Relaxed point defects in Ag2CdSnTe3S (Cm)

Each is one defect in a periodic cell, named by the atoms that it adds and removes. Nearby atoms may have rearranged, and its site needn't be the most stable one. Unless it was free, the lattice is the bulk crystal's, which may come from another functional.

One interstitial Co atom (Ag12Cd6CoS6Sn6Te18, charge +3, atomic moments summing to 2 μB), loosely relaxed in r2SCAN+rVV10:
49
Lattice="4.2886 8.9203 -6.316 4.4285 8.9203 6.3143 8.7171 -8.9203 -0.0017" pbc="T T T"
S 8.585 4.468 -4.845
S 4.304 8.921 -4.787
Cd 10.759 4.421 -3.465
Sn 6.637 4.44 -3.359
Cd 6.478 8.828 -3.406
Sn 11.028 -0.028 -3.344
Te 15.336 6.62 -1.806
Te 6.392 -2.269 -1.707
Te 6.524 2.229 -1.7
Te 10.83 2.198 -1.707
Te 6.563 6.618 -1.658
Te 10.995 6.654 -1.73
Te 10.909 11.049 -1.698
Te 10.844 -2.206 -1.644
Te 2.16 2.248 -1.613
Te 6.481 11.035 -1.601
Ag 8.572 -1.989 -0.094
Ag 4.33 6.382 -0.061
Ag 8.798 6.945 -0.092
Ag 8.631 -6.973 -0.008
Ag 4.241 -2.414 0.031
Ag 8.664 1.988 -0.001
Ag 12.96 2.485 -0.037
Ag 4.372 2.617 -0.007
Ag 8.723 10.878 -0.044
Ag 13.056 11.384 -0.009
Ag 13.071 6.423 0.06
Ag 8.696 15.796 0.157
Te 8.78 -4.469 1.176
Te 4.467 0.092 1.238
Te 8.934 4.476 1.195
Te 13.298 8.902 1.236
Te 8.851 13.315 1.273
S 8.663 -0.031 1.446
Te 4.569 8.826 1.369
S 13.116 4.404 1.53
S 8.852 8.906 1.459
S 4.299 4.539 1.735
Co 4.431 6.565 2.822
Sn 6.691 -0.069 2.915
Cd 10.759 0.072 2.868
Cd 6.743 4.321 2.908
Sn 11.095 4.464 2.939
Cd 15.283 4.481 2.942
Cd 11.019 8.892 2.89
Sn 6.931 9.061 2.947
Sn 2.118 4.266 2.993
Te 6.49 6.757 4.489
Te 10.937 2.251 4.613

One interstitial Co atom (Ag12Cd6CoS6Sn6Te18, charge +1, atomic moments summing to 1.9 μB), loosely relaxed in r2SCAN+rVV10:
49
Lattice="4.2886 8.9203 -6.316 4.4285 8.9203 6.3143 8.7171 -8.9203 -0.0017" pbc="T T T"
S 8.667 4.364 -4.849
S 4.361 8.995 -4.805
Cd 10.861 4.533 -3.46
Sn 11.079 0.054 -3.393
Sn 6.688 4.472 -3.387
Cd 6.55 8.971 -3.395
Te 10.831 2.272 -1.764
Te 6.503 -2.225 -1.688
Te 10.914 -2.132 -1.711
Te 2.193 2.219 -1.655
Te 6.48 2.285 -1.707
Te 6.621 6.683 -1.725
Te 11.006 6.832 -1.677
Te 6.479 11.243 -1.706
Te 10.779 11.225 -1.731
Te 15.283 6.764 -1.633
Co 13.186 8.211 -1.191
Ag 8.699 -1.898 -0.071
Ag 8.66 2.044 -0.063
Ag 12.972 2.362 -0.073
Ag 4.403 6.401 -0.093
Ag 12.955 11.223 -0.081
Ag 8.718 -6.863 0.016
Ag 4.309 -2.562 -0.013
Ag 8.769 6.956 -0.02
Ag 8.609 10.958 0.002
Ag 4.335 2.451 0.062
Ag 8.757 15.91 0.055
Ag 13.124 6.073 0.281
Te 8.87 -4.359 1.211
Te 4.532 -0.053 1.228
Te 4.501 8.856 1.244
Te 8.887 4.488 1.251
Te 13.157 8.84 1.331
Te 8.88 13.423 1.263
S 8.731 0.073 1.465
S 4.323 4.484 1.508
S 8.637 8.958 1.474
S 13.086 4.167 1.691
Cd 6.534 4.551 2.847
Sn 6.723 0.121 2.904
Cd 10.911 0.091 2.853
Sn 2.317 4.528 2.949
Cd 10.731 8.944 2.931
Sn 11.028 4.452 3.019
Sn 6.674 8.956 2.974
Cd 6.624 13.401 2.982
Te 6.584 6.744 4.617
Te 10.945 2.251 4.691

One interstitial Co atom (Ag12Cd6CoS6Sn6Te18, charge -1, atomic moments summing to 3.3 μB), loosely relaxed in r2SCAN+rVV10:
49
Lattice="4.2886 8.9203 -6.316 4.4285 8.9203 6.3143 8.7171 -8.9203 -0.0017" pbc="T T T"
S 8.68 4.438 -4.79
S 4.385 8.932 -4.749
Sn 6.671 4.43 -3.367
Cd 10.869 4.64 -3.396
Cd 6.644 8.897 -3.432
Sn 11.09 0.107 -3.346
Te 6.468 11.154 -1.75
Te 6.424 -2.346 -1.728
Te 10.943 -2.119 -1.7
Te 6.415 2.238 -1.703
Te 10.883 2.349 -1.731
Te 6.645 6.638 -1.704
Te 15.257 6.764 -1.731
Te 2.133 2.276 -1.623
Te 11.014 6.827 -1.599
Te 10.681 11.451 -1.609
Co 13.257 8.544 -1.283
Ag 8.642 -2.046 -0.21
Ag 8.651 2.108 -0.14
Ag 4.412 6.368 -0.105
Ag 8.605 -6.979 -0.025
Ag 13.026 2.471 -0.037
Ag 8.78 6.953 0.027
Ag 12.827 11.346 0.039
Ag 8.697 15.914 -0.002
Ag 4.332 -2.457 0.063
Ag 4.291 2.382 0.123
Ag 8.521 10.982 0.059
Ag 13.109 6.259 0.187
Te 4.642 8.879 1.136
Te 8.792 -4.451 1.171
S 8.863 0.006 1.181
Te 8.82 4.474 1.275
Te 8.846 13.454 1.297
Te 4.72 -0.03 1.375
Te 13.164 8.876 1.4
S 4.289 4.476 1.497
S 8.664 8.97 1.507
S 13.108 4.314 1.618
Cd 10.973 -0.095 2.546
Cd 6.489 4.618 2.841
Sn 2.262 4.47 2.935
Sn 7.078 0.288 3.014
Cd 15.276 4.518 2.959
Cd 10.76 8.854 2.97
Sn 6.705 9.007 3.006
Sn 11.011 4.168 3.085
Te 6.609 6.8 4.652
Te 10.761 1.695 4.752

One interstitial Co atom (Ag12Cd6CoS6Sn6Te18, charge -3, atomic moments summing to 1.9 μB), loosely relaxed in r2SCAN+rVV10:
49
Lattice="4.2886 8.9203 -6.316 4.4285 8.9203 6.3143 8.7171 -8.9203 -0.0017" pbc="T T T"
S 5.33 8.961 -5.38
S 8.588 4.46 -4.788
Sn 10.792 -0.057 -3.755
Cd 10.817 4.354 -3.431
Sn 6.653 4.429 -3.272
Cd 6.56 8.947 -3.216
Te 2.228 2.294 -1.988
Te 10.772 -2.158 -1.831
Te 10.799 2.058 -1.842
Te 10.877 6.68 -1.766
Te 10.919 11.174 -1.826
Te 6.507 11.225 -1.67
Te 6.441 -2.289 -1.627
Te 6.499 6.647 -1.614
Te 6.403 2.32 -1.503
Te 15.21 7.228 -1.087
Ag 8.65 -1.974 -0.061
Ag 8.714 1.981 -0.056
Ag 12.931 2.494 -0.146
Ag 4.17 6.409 -0.092
Ag 8.723 10.806 -0.136
Ag 4.209 -2.529 -0.048
Ag 8.749 6.913 0.008
Ag 12.969 11.35 0.047
Ag 9.001 15.616 0.038
Ag 9.101 -6.575 0.061
Ag 4.085 2.313 0.066
Ag 12.823 6.589 0.189
Co 16.369 9.009 0.29
Te 13.01 -0.008 1.17
Te 8.983 4.444 1.216
Te 4.558 -0.087 1.321
Te 8.938 13.233 1.273
S 4.269 4.398 1.381
S 13.024 4.455 1.398
Te 8.934 -4.289 1.459
S 8.801 0.016 1.504
S 8.516 8.909 1.492
Te 12.576 9.009 1.484
Cd 6.522 4.35 2.539
Cd 15.189 4.615 2.703
Sn 6.8 -0.019 2.92
Sn 6.491 8.883 2.869
Cd 10.87 -0.006 2.993
Sn 11.138 4.25 3.125
Sn 2.529 4.786 3.232
Cd 10.436 8.945 3.213
Te 6.608 6.559 4.35
Te 11.06 1.918 5.089

One interstitial Co atom (Ag12Cd6CoS6Sn6Te18, charge -2, atomic moments summing to 1.1 μB), loosely relaxed in r2SCAN+rVV10:
49
Lattice="4.2886 8.9203 -6.316 4.4285 8.9203 6.3143 8.7171 -8.9203 -0.0017" pbc="T T T"
S 5.127 8.965 -5.139
S 8.585 4.449 -4.789
Sn 10.743 -0.036 -3.79
Cd 10.848 4.397 -3.501
Sn 6.653 4.423 -3.27
Cd 6.666 8.943 -3.145
Te 10.806 -2.139 -1.916
Te 10.83 2.077 -1.922
Te 2.219 2.282 -1.948
Te 10.855 6.678 -1.787
Te 10.879 11.184 -1.849
Te 6.461 -2.311 -1.613
Te 6.516 6.621 -1.582
Te 6.511 11.266 -1.649
Te 6.416 2.297 -1.513
Te 15.212 7.143 -1.089
Ag 12.922 2.467 -0.154
Ag 8.707 -1.948 -0.107
Ag 8.754 1.928 -0.112
Ag 4.16 6.459 -0.101
Ag 8.721 10.835 -0.103
Ag 4.229 -2.526 -0.023
Ag 12.892 11.359 0.031
Ag 9.055 15.672 -0.009
Ag 9.087 -6.621 0.089
Ag 4.116 2.373 0.078
Ag 8.757 6.851 0.052
Ag 12.785 6.539 0.18
Co 16.297 8.986 0.292
Te 12.988 0.005 1.201
Te 9.028 4.364 1.228
Te 4.536 -0.064 1.291
Te 8.953 13.277 1.261
Te 8.991 -4.264 1.412
S 13.006 4.418 1.418
S 4.264 4.46 1.401
Te 12.564 8.985 1.443
S 8.808 0.006 1.508
S 8.522 8.9 1.469
Cd 6.541 4.372 2.528
Cd 15.202 4.566 2.684
Sn 6.786 -0.012 2.905
Sn 6.505 8.901 2.858
Cd 10.853 0.005 3.042
Sn 11.149 4.242 3.151
Sn 2.515 4.789 3.227
Cd 10.434 8.919 3.198
Te 6.66 6.585 4.343
Te 11.027 1.964 5.118

One interstitial Co atom (Ag12Cd6CoS6Sn6Te18, atomic moments summing to 1.2 μB), loosely relaxed in r2SCAN+rVV10:
49
Lattice="4.2886 8.9203 -6.316 4.4285 8.9203 6.3143 8.7171 -8.9203 -0.0017" pbc="T T T"
S 8.641 4.436 -4.85
S 4.446 8.948 -4.811
Cd 10.847 4.439 -3.49
Sn 6.655 4.464 -3.399
Sn 11.004 -0.006 -3.294
Cd 6.664 8.965 -3.322
Te 2.194 2.206 -1.752
Te 6.575 -2.254 -1.669
Te 10.863 -2.235 -1.692
Te 10.829 2.228 -1.697
Te 6.539 2.272 -1.708
Te 6.481 6.659 -1.72
Te 10.823 6.676 -1.746
Te 10.857 11.121 -1.724
Te 6.498 11.227 -1.7
Te 15.113 7.019 -1.413
Ag 8.739 -6.891 -0.083
Ag 13.012 2.486 -0.06
Ag 8.788 15.866 -0.068
Ag 4.343 -2.506 -0.041
Ag 8.661 2 0.022
Ag 4.339 2.433 -0.041
Ag 4.306 6.415 0.005
Ag 8.648 6.91 -0.043
Ag 8.65 10.901 -0.043
Ag 13.006 11.345 -0.012
Ag 8.728 -2.069 0.069
Ag 12.851 6.405 0.092
Co 15.618 8.938 0.455
Te 4.556 -0.028 1.224
Te 4.467 8.914 1.211
Te 8.886 13.386 1.197
Te 8.922 -4.512 1.31
Te 8.926 4.475 1.254
Te 13.102 8.915 1.302
S 4.417 4.407 1.44
S 8.71 -0.011 1.477
S 13.087 4.411 1.529
S 8.659 8.908 1.461
Cd 6.553 4.418 2.822
Cd 10.885 0.005 2.853
Sn 6.664 8.904 2.916
Cd 6.594 13.388 2.858
Sn 6.743 -0.017 2.953
Sn 11.11 4.457 2.991
Cd 10.692 8.907 2.998
Sn 2.473 4.663 3.057
Te 10.923 2.214 4.626
Te 6.624 6.672 4.554

One interstitial Co atom (Ag12Cd6CoS6Sn6Te18, charge +2, atomic moments summing to 2.7 μB), loosely relaxed in r2SCAN+rVV10:
49
Lattice="4.2886 8.9203 -6.316 4.4285 8.9203 6.3143 8.7171 -8.9203 -0.0017" pbc="T T T"
S 13.007 -0.001 -4.811
S 8.595 4.458 -4.824
Cd 10.767 4.416 -3.429
Cd 6.455 8.841 -3.419
Sn 11.028 -0.019 -3.339
Sn 6.635 4.445 -3.345
Te 15.321 6.632 -1.826
Te 6.403 -2.252 -1.719
Te 10.846 -2.206 -1.656
Te 6.521 2.24 -1.705
Te 10.837 2.184 -1.702
Te 6.562 6.638 -1.665
Te 11 6.664 -1.719
Te 10.9 11.055 -1.697
Te 2.162 2.271 -1.625
Te 6.483 11.037 -1.615
Ag 8.579 -1.999 -0.088
Ag 4.332 6.366 -0.065
Ag 8.79 6.96 -0.083
Ag 8.641 -6.973 -0.028
Ag 4.274 -2.439 0.047
Ag 8.66 1.991 -0.001
Ag 12.97 2.441 -0.025
Ag 4.377 2.594 -0.009
Ag 13.113 6.402 0.048
Ag 8.71 10.894 -0.04
Ag 13.04 11.376 0.013
Ag 8.703 15.809 0.098
Te 8.771 -4.476 1.181
Te 4.46 0.08 1.237
Te 8.94 4.48 1.185
Te 13.294 8.889 1.237
Te 8.861 13.338 1.26
S 8.646 -0.027 1.439
Te 4.556 8.795 1.403
S 13.115 4.382 1.519
S 8.834 8.922 1.462
S 4.291 4.52 1.728
Co 4.465 6.524 2.846
Sn 6.683 -0.056 2.926
Cd 10.724 0.107 2.88
Cd 6.75 4.313 2.905
Sn 11.099 4.467 2.941
Cd 15.287 4.491 2.922
Cd 11.007 8.916 2.888
Sn 10.831 -4.658 2.994
Sn 6.921 9.076 2.965
Te 6.533 6.745 4.499
Te 10.924 2.275 4.615
